Relaxed structures: amorphous Zr50Ta28Nb22 oxide

A learned potential made each cell by melting and quenching, and DFT then relaxed it at 0 K.

A cell of the glass, with its volume free (Nb7O70Ta9Zr15), relaxed in r2SCAN+rVV10:
101
Lattice="10.9527 0 0 0 10.9527 0 0 0 10.9527" pbc="T T T"
O 7.319 6.214 0.117
O 9.961 6.636 0.25
O 2.005 4.358 0.414
Zr 8.901 4.876 0.454
O 8.255 9.232 0.622
O 10.045 0.805 0.834
O 3.385 1.58 0.817
O 3.38 9.017 0.852
Ta 4.266 7.355 0.991
O 4.851 5.301 1.091
Zr 7.891 1.457 1.278
Zr 3.706 3.595 1.315
Zr 0.894 6.061 1.402
O 0.948 10.16 1.513
Ta 2.872 10.793 1.576
O 5.797 8.12 1.674
O 8.383 3.475 1.848
O 10.546 4.56 1.778
O 6.156 2.281 1.885
O 2.839 6.714 2.167
Nb 7.457 9.009 2.265
O 6.998 10.916 2.334
O 8.377 7.399 2.63
O 4.406 10.772 2.656
Zr 10.803 0.166 2.939
O 0.08 7.1 2.899
O 9.144 1.407 3.003
O 2.322 4.372 3.033
O 4.038 2.636 3.103
O 2.013 0.518 3.234
O 0.452 2.287 3.226
Ta 9.814 3.333 3.239
O 9.23 9.641 3.177
Zr 5.581 1.248 3.474
O 4.916 6.637 3.888
Ta 9.756 7.884 4.001
Nb 3.243 5.706 4.088
Zr 2.32 2.45 4.194
O 0.42 9.312 4.227
O 10.618 4.641 4.352
O 6.588 8.908 4.381
O 8.697 3.01 4.825
O 7.311 0.478 4.896
O 8.199 6.875 4.93
O 3.848 1.214 5.14
O 3.876 4.306 5.206
O 2.037 6.325 5.266
Ta 6.22 6.981 5.272
O 6.102 2.51 5.352
O 10.586 7.109 5.671
O 0.512 0.665 5.75
O 6.419 5.253 5.806
O 9.118 9.197 5.815
O 1.487 3.18 5.894
O 2.953 9.79 5.861
Ta 7.358 9.791 5.943
Nb 1.11 9.858 5.866
Ta 7.859 1.997 6.113
Zr 0.438 5.138 6.078
O 4.61 7.16 6.531
O 9.287 5.018 6.629
Nb 3.955 0.338 6.748
Zr 5.236 3.797 6.667
O 7.014 8.011 6.838
Zr 8.934 7.041 6.949
O 5.543 10.267 6.941
O 9.435 2.278 7.304
O 7.749 0.262 7.404
Zr 0.625 1.937 7.495
O 7.23 3.283 7.493
O 0.634 9.167 7.5
O 4.497 2.1 7.671
O 2.398 0.614 7.786
O 0.105 3.921 7.805
O 2.689 5.319 8.011
O 0.271 6.3 8.099
Nb 3.893 6.718 8.182
Ta 8.957 4.075 8.286
O 5.311 5.173 8.3
O 2.609 8.042 8.528
O 9.535 8.166 8.553
O 8.316 5.913 8.689
O 10.807 0.708 8.97
Nb 0.687 7.893 8.96
Nb 6.59 10.731 8.99
O 1.87 2.753 9.077
O 4.76 0.049 9.342
Zr 1.242 4.676 9.437
O 6.938 9.009 9.365
Zr 3.474 1.627 9.605
O 10.148 4.157 9.947
O 7.643 3.784 10.06
O 4.611 6.92 10.071
Zr 5.906 4.906 10.198
Zr 8.496 7.735 10.232
O 7.394 0.762 10.317
O 4.564 3.304 10.34
O 1.468 6.64 10.403
O 10.872 9.011 10.351
O 2.11 0.133 10.47
Ta 0.231 10.843 10.582

A cell of the glass, with its volume free (Nb7O72Ta9Zr16), relaxed in r2SCAN+rVV10:
104
Lattice="10.8844 0 0 0 10.8844 0 0 0 10.8844" pbc="T T T"
O 3.766 3.881 0.187
O 0.004 1.3 0.302
Zr 0.362 6.72 0.367
O 7.549 10.509 0.403
O 3.765 9.736 0.484
Nb 5.375 2.903 0.746
Ta 3.644 7.812 0.732
Zr 8.56 1.274 0.802
O 4.014 1.408 0.786
Zr 2.134 2.431 0.78
O 9.405 3.3 0.765
O 2.341 6.216 0.946
O 5.673 8.153 0.993
O 10.114 10.107 1.338
O 1.739 0.162 1.596
O 4.609 6.273 1.657
O 6.976 2.325 1.758
O 7.957 7.864 1.825
O 10.63 5.318 1.878
O 0.193 7.805 2.225
O 0.772 2.398 2.409
O 2.562 3.699 2.383
Nb 10.093 3.739 2.542
O 5.095 3.802 2.517
O 3.035 8.409 2.498
Zr 3.621 10.531 2.533
Ta 0.089 0.521 2.606
O 5.57 10.599 2.601
O 9.386 1.545 2.661
Nb 6.159 7.122 2.708
Ta 9.426 8.628 2.715
Ta 3.324 5.349 2.801
O 6.975 5.518 2.934
O 3.382 1.383 3.39
O 1.888 6.241 3.53
O 8.568 10.145 3.525
Nb 6.698 3.551 3.616
O 8.586 3.822 3.684
O 0.153 9.733 3.826
O 4.69 6.356 4.04
Zr 1.651 8.112 4.073
O 6.373 8.378 4.065
Zr 6.682 10.41 4.141
Zr 2.227 2.614 4.32
O 9.274 7.558 4.288
O 0.701 1.062 4.447
O 6.673 1.702 4.443
O 0.275 3.923 4.374
O 2.97 9.758 4.532
O 3.178 4.427 4.72
O 5.836 3.989 5.201
O 0.246 6.431 5.795
O 2.801 7.409 5.784
O 5.454 10.642 5.787
Ta 0.149 10.655 5.798
Zr 4.108 5.764 5.897
O 3.593 1.943 5.989
O 0.686 8.733 6.074
Zr 5.569 1.899 6.199
Ta 0.577 4.537 6.166
Nb 9.54 7.703 6.155
O 9.213 9.588 6.315
O 1.471 2.852 6.355
Zr 3.722 9.684 6.413
O 9.984 0.979 6.69
O 1.758 0.027 6.78
O 5.145 8.045 6.784
O 8.251 6.68 6.914
O 2.167 5.368 7.093
Ta 1.497 7.294 7.472
O 7.149 1.292 7.556
O 10.353 4.373 7.592
O 5.73 3.353 7.686
Ta 2.339 1.742 7.77
O 4.039 0.411 7.946
O 4.54 5.727 7.921
O 10.458 7.463 7.989
O 2.75 8.595 8.017
Zr 8.756 0.056 8.123
Nb 5.296 7.452 8.54
O 0.666 2.093 8.579
O 3.226 3.154 8.587
O 7.949 9.317 8.773
Nb 6.976 2.872 8.898
O 8.298 4.206 8.856
Zr 8.92 6.284 8.922
O 1.539 6.435 9.245
O 10.52 10.308 9.164
O 6.905 6.871 9.343
O 5.401 9.185 9.414
Zr 2.981 4.974 9.506
O 8.718 1.715 9.582
Zr 10.3 3.308 9.613
O 2.308 0.546 9.8
Zr 4.464 0.099 9.915
O 4.009 6.894 9.953
O 5.933 1.557 10.093
O 10.249 5.335 10.089
O 1.336 3.79 10.432
O 6.306 3.97 10.441
O 9.285 7.601 10.51
Zr 7.43 8.662 10.649
Ta 0.807 10.417 10.552
O 1.417 8.619 10.86

A cell of the glass, with its volume free (Nb7O72Ta9Zr16), relaxed in r2SCAN+rVV10:
104
Lattice="11.1196 0 0 0 11.1196 0 0 0 11.1196" pbc="T T T"
Zr 0.19 0.745 0.029
O 8.648 4.479 0.119
Zr 4.022 7.406 0.078
O 5.844 8.452 0.052
O 10.398 7.367 0.223
O 0.037 4.87 0.32
O 4.703 3.011 0.437
O 0.349 9.73 0.445
O 3.215 9.213 0.486
O 2.031 1.477 0.818
O 2.647 4.229 1.003
O 4.829 5.739 1.017
Nb 9.394 6.031 1.034
O 4.726 0.467 1.066
O 7.875 6.932 1.21
O 2.171 7.037 1.287
Zr 7.26 8.976 1.629
Zr 1.286 5.336 1.937
Zr 1.939 9.062 1.933
O 6.43 4.019 1.956
O 11.006 0.923 2.12
Ta 4.466 4.187 2.091
O 8.666 10.464 2.087
O 10.341 5.612 2.683
O 5.692 9.822 2.718
Zr 1.724 1.553 2.777
O 6.275 1.518 2.934
O 3.576 2.518 2.945
O 2.771 10.877 2.965
O 8.864 2.384 3.088
O 0.177 8.458 3.053
Nb 4.846 0.246 3.21
O 0.877 3.606 3.181
Ta 9.383 0.522 3.334
O 3.137 5.3 3.304
O 7.562 8.082 3.29
O 2.853 8.126 3.62
Nb 6.941 3.135 3.794
Zr 10.067 3.889 4.05
O 5.166 4.032 4.042
O 8.151 4.553 4.093
O 10.945 10.908 4.416
O 8.198 0.263 4.713
Ta 3.556 6.815 4.698
O 5.358 6.973 4.721
Nb 10.877 8.887 4.791
O 2.045 1.854 4.924
Zr 3.31 3.484 4.9
O 5.088 0.406 5.012
O 9.147 8.876 5.126
O 10.391 2.177 5.235
Zr 7.206 7.924 5.194
O 6.761 2.486 5.562
O 2.814 5.247 5.788
O 0.195 7.362 5.932
O 10.174 4.559 6.002
O 6.507 9.533 5.964
Zr 0.904 0.723 6.074
Zr 6.958 0.301 6.306
O 0.907 9.722 6.307
O 3.105 7.667 6.397
O 8.294 6.756 6.527
O 4.235 3.167 6.607
O 2.702 0.357 7.113
Nb 9.913 2.836 7.128
O 8.808 1.246 7.188
O 5.412 5.509 7.337
O 7.592 4.277 7.397
Zr 10.313 6.107 7.416
Ta 1.541 8.174 7.398
Nb 5.936 3.304 7.477
O 0.313 1.882 7.582
Zr 3.381 5.48 7.907
O 1.324 6.358 7.948
O 6.359 1.516 8.056
Ta 7.185 6.12 8.104
O 6.428 7.925 8.249
O 7.578 10.411 8.254
O 10.716 4.301 8.419
O 10.922 8.354 8.581
O 2.594 9.038 8.668
Ta 3.059 10.904 8.806
O 8.929 2.885 8.914
O 2.614 4.031 8.901
O 9.01 6.243 8.89
O 5.395 3.703 9.2
Zr 8.29 0.99 9.368
O 3.721 6.7 9.44
O 4.968 10.405 9.364
Ta 6.613 9.309 9.496
O 1.5 0.154 9.642
O 3.832 1.452 9.624
O 9.931 10.847 9.784
O 6.671 5.851 9.906
O 0.714 2.619 10.191
Ta 10.228 3.619 10.227
Ta 10.248 8.968 10.231
Zr 2.735 2.955 10.516
O 8.352 8.818 10.462
O 7.011 2.243 10.63
Nb 5.44 1.063 10.704
O 7.014 10.952 10.73
O 9.632 1.935 11.035
Zr 6.485 4.21 10.96

A cell of the glass, with its volume free (Nb7O72Ta9Zr16), relaxed in r2SCAN+rVV10:
104
Lattice="11.1663 0 0 0 11.1663 0 0 0 11.1663" pbc="T T T"
O 2.325 10.9 0.234
O 6.861 0.157 0.302
O 0.789 2.11 0.273
Nb 5.771 9.231 0.257
O 7.412 8.562 0.692
O 4.036 8.228 0.799
O 5.927 2.563 0.9
O 10.387 9.629 1.022
Zr 0.937 5.853 1.108
O 3.312 2.466 1.198
O 3.052 5.616 1.254
O 9.938 3.422 1.464
Zr 4.434 4.01 1.489
Zr 8.251 6.81 1.459
O 10.294 6.704 1.631
Zr 2.798 9.591 1.599
O 4.861 10.422 1.572
O 1.395 8.013 1.764
O 1.063 4.174 2.235
Nb 6.345 0.501 2.262
O 7.855 4.9 2.316
O 7.884 1.697 2.55
Ta 10.862 8.525 2.728
Nb 8.768 3.269 2.823
O 6.723 7.053 2.851
O 7.203 10.268 2.988
O 8.953 8.298 3.058
O 5.407 3.916 3.239
O 5.335 1.221 3.627
O 2.986 9.717 3.601
O 0.348 9.98 3.649
O 1.262 1.234 3.734
Ta 1.18 3.143 3.736
O 10.271 2.741 4.047
O 2.985 3.394 4.113
Zr 6.608 5.336 4.068
O 0.189 7.323 4.187
Ta 7.305 8.622 4.165
O 5.472 8.916 4.42
O 4.847 6.197 4.642
O 8.268 4.028 4.657
Zr 3.761 8.017 4.792
Nb 1.816 10.881 4.849
Zr 4.489 2.429 4.969
O 0.634 4.459 5.042
O 3.234 0.808 5.318
O 7.521 6.933 5.3
O 7.986 9.671 5.534
O 2.625 6.249 5.65
Ta 10.003 3.613 5.803
O 2.206 8.938 5.814
O 5.695 4.007 5.869
Zr 0.685 6.432 5.872
O 9.92 5.494 6.18
O 0.231 2.498 6.587
Zr 4.294 5.505 6.555
O 4.508 7.685 6.642
O 0.988 10.931 6.573
O 5.308 1.65 6.828
O 3.249 3.719 6.905
O 8.737 2.918 7.034
Zr 8.395 6.589 7.142
O 9.404 0.21 7.237
O 9.325 8.355 7.255
Zr 6.83 3.05 7.495
Ta 8.323 9.92 7.475
O 6.357 10.04 7.541
O 7.029 5.097 7.707
O 0.706 7.546 7.672
Zr 1.928 9.224 7.835
O 3.76 10.329 7.76
O 0.984 5.136 7.889
Zr 11.128 0.928 8.065
Ta 5.144 0.337 8.235
Ta 1.843 3.439 8.173
O 6.962 7.395 8.387
Zr 5.133 8.385 8.382
O 1.943 1.494 8.636
O 4.581 5.957 8.621
O 6.971 1.2 8.676
O 9.516 5.823 8.714
O 11.045 2.946 8.941
O 0.512 10.137 8.983
O 3.182 8.196 9.138
Nb 11.165 6.387 9.222
O 6.389 3.601 9.444
O 8.593 9.813 9.44
Ta 6.427 5.66 9.578
O 4.611 1.339 9.778
O 2.657 3.725 9.781
O 5.389 10.016 9.786
O 10.294 0.706 10.038
O 10.605 7.996 10.032
O 5.561 7.511 10.308
Ta 10.246 9.922 10.341
O 1.623 6.505 10.449
Nb 6.803 1.889 10.563
Zr 3.641 6.583 10.629
Zr 2.67 1.59 10.72
O 8.525 2.497 10.709
Nb 10.481 2.875 10.747
O 11.002 4.852 10.724
O 7.765 5.945 10.83
O 5.139 5.137 11.05

A cell of the glass, with its volume free (Nb7O72Ta9Zr16), relaxed in r2SCAN+rVV10:
104
Lattice="11.082 0 0 0 11.082 0 0 0 11.082" pbc="T T T"
Ta 9.82 0.439 0.001
O 2.772 6.727 0.017
O 2.101 1.887 0.052
O 0.702 4.305 0.305
Zr 7.158 7.256 0.297
Zr 9.909 5.261 0.446
O 8.404 1.628 0.721
Zr 7.111 3.198 0.829
Nb 3.977 5.65 1.083
O 5.417 1.876 1.243
O 5.428 4.358 1.203
O 9.115 7.006 1.19
Ta 1.21 2.8 1.436
O 0.292 8.678 1.421
O 10.797 1.626 1.626
O 2.968 4.108 1.701
O 9.095 4.131 1.873
O 7.332 8.656 1.935
Ta 9.621 8.757 1.924
O 9.473 10.688 1.852
Ta 4.374 2.797 2.412
O 4.531 6.547 2.632
O 2.593 1.829 2.651
O 7.078 0.317 2.847
Zr 8.885 1.414 2.851
O 7.329 2.812 2.888
O 0.612 3.916 2.89
O 7.101 5.836 3.118
Ta 6.371 9.786 3.094
O 4.501 9.629 3.207
O 2.135 7.875 3.506
O 4.814 4.171 3.699
O 9.538 8.489 3.758
Zr 8.276 4.373 3.926
O 4.625 1.729 4.069
Nb 5.581 5.913 4.26
O 9.574 2.636 4.427
Ta 3.154 8.89 4.468
O 9.283 0.157 4.557
Nb 2.69 1.282 4.662
O 10.001 5.308 4.735
O 2.185 10.535 4.664
Zr 0.636 3.783 4.777
O 7.057 9.389 4.777
O 0.771 1.641 5.014
O 2.655 3.269 5.009
O 6.731 4.18 5.224
O 4.476 7.541 5.17
O 1.336 5.572 5.477
O 6.77 6.836 5.546
Zr 9.179 9.396 5.482
Zr 4.782 3.22 5.708
O 4.471 5.264 5.828
Ta 10.148 1.313 5.991
O 10.626 7.996 6.157
O 3.619 1.246 6.27
O 2.26 8.267 6.344
O 4.747 9.787 6.28
O 10.752 10.486 6.338
Nb 10.569 6.154 6.384
Ta 6.062 8.366 6.414
Zr 2.884 6.249 6.549
O 10.529 3.466 6.621
O 8.458 1.214 6.878
O 7.864 8.948 7.106
O 8.949 5.878 7.199
O 5.813 2.136 7.332
O 3.698 3.752 7.492
Nb 0.961 9.303 7.45
O 11.035 1.385 7.805
O 0.777 5.987 7.819
Zr 4.374 0.001 7.885
O 2.017 10.796 7.861
O 5.48 7.705 8.045
Nb 7.249 1.538 8.404
O 6.424 10.842 8.395
O 8.422 3.189 8.509
Ta 10.431 3.177 8.541
O 3.194 6.34 8.51
O 5.975 4.738 8.621
O 10.493 9.061 8.568
Zr 7.868 5.265 8.8
O 1.254 3.457 8.894
O 3.656 1.581 9.035
Nb 4.607 3.437 9.042
O 1.825 8.477 9.067
Zr 7.973 9.376 9.185
Zr 1.572 1.293 9.334
O 4.058 9.763 9.326
O 8.607 0.308 9.531
O 9.987 4.809 9.502
O 8.099 7.216 9.547
Zr 4.064 7.839 9.6
Zr 1.588 5.421 9.69
O 6.352 2.442 9.906
O 10.517 2.044 10.129
O 3.548 4.386 10.234
Zr 0.329 8.663 10.415
O 6.586 8.975 10.497
O 0.508 10.855 10.478
O 0.188 6.68 10.579
O 7.774 5.039 10.915
O 9.393 9.4 10.886
O 5.264 6.699 10.965

A cell of the glass, with its volume free (Nb7O72Ta9Zr16), relaxed in r2SCAN+rVV10:
104
Lattice="11.1695 0 0 0 11.1695 0 0 0 11.1695" pbc="T T T"
Ta 10.344 2.438 0.105
O 3.992 3.971 0.148
O 6.207 10.45 0.248
O 0.875 9.965 0.267
O 3.739 9.67 0.367
O 9.101 9.168 0.537
O 4.114 1.308 0.571
O 1.853 7.638 0.654
Zr 10.841 8.123 0.802
O 1.045 2.657 0.917
Zr 2.172 4.294 1.137
O 6.817 5.688 1.06
O 6.18 2.919 1.235
Zr 7.679 7.54 1.281
O 7.736 0.829 1.444
Ta 5.395 4.551 1.428
O 10.411 1.035 1.53
O 9.564 6.737 1.533
O 5.563 7.961 1.467
Ta 2.35 9.547 1.551
Zr 5.653 0.892 1.666
O 9.675 3.507 1.724
O 0.79 5.533 2.083
O 3.423 5.707 2.067
O 2.173 0.037 2.376
O 0.862 8.406 2.642
Zr 0.958 1.509 2.749
O 3.358 8.352 2.765
Zr 8.86 1.665 2.947
O 2.332 3.104 2.954
O 7.344 8.712 3.022
O 4.931 10.53 3.027
Zr 10.029 5.201 3.062
Ta 2.1 6.72 3.09
Nb 5.387 8.683 3.195
O 5.286 4.362 3.274
O 5.346 1.68 3.602
O 9.78 9.115 3.589
O 8.256 6.028 3.819
O 7.731 0.222 3.938
O 10.454 1.094 4.048
O 7.805 3.086 4.001
O 0.131 6.62 4.268
O 5.195 7.133 4.314
O 2.198 5.173 4.361
O 10.398 4.006 4.595
Ta 6.056 3.308 4.693
Nb 0.136 8.69 4.692
Ta 8.353 9.808 4.74
O 1.279 10.072 4.736
O 1.576 1.666 4.841
O 2.385 7.497 4.902
Nb 5.302 0.228 5.03
Ta 2.468 3.351 4.952
O 6.011 9.563 5.037
O 4.168 3.09 5.49
Nb 7.495 6.318 5.521
O 3.611 0.092 5.624
O 6.218 4.889 5.724
O 8.022 8.189 5.747
O 10.133 9.986 5.801
Zr 0.297 0.449 5.947
O 6.28 1.738 5.887
Ta 4.324 7.225 6.058
Zr 1.332 6.026 6.154
Zr 9.816 3.649 6.542
O 1.548 3.95 6.535
O 8.71 5.555 6.528
O 0.199 7.813 6.539
O 7.904 10.698 6.493
O 3.449 5.747 6.582
O 6.01 7.324 6.939
O 3.49 8.641 6.893
O 10.766 1.961 6.961
O 5.505 10.971 7.135
O 8.207 2.812 7.34
O 1.485 10.986 7.516
O 10.891 5.081 7.588
Zr 6.978 9.217 7.559
Zr 3.577 10.448 7.641
Zr 7.069 1.272 7.787
O 1.751 6.272 8.305
O 8.539 8.22 8.322
Zr 10.433 8.225 8.319
Nb 1.078 4.418 8.877
O 5.162 9.327 8.882
O 5.622 2.009 8.993
O 2.387 3.131 9.03
O 10.613 10.089 8.984
O 7.533 10.781 9.019
O 2.061 8.967 9.19
O 3.054 0.358 9.378
Nb 1.098 10.843 9.553
Zr 3.956 2.155 9.978
O 10.814 3.786 9.955
Ta 2.233 7.247 9.955
O 11.103 7.45 10.077
O 0.383 1.211 10.151
O 4.077 7.222 10.215
O 8.935 1.563 10.414
O 1.704 5.319 10.532
O 6.988 7.996 10.568
Nb 5.298 8.774 10.642
Zr 8.179 10.864 10.922
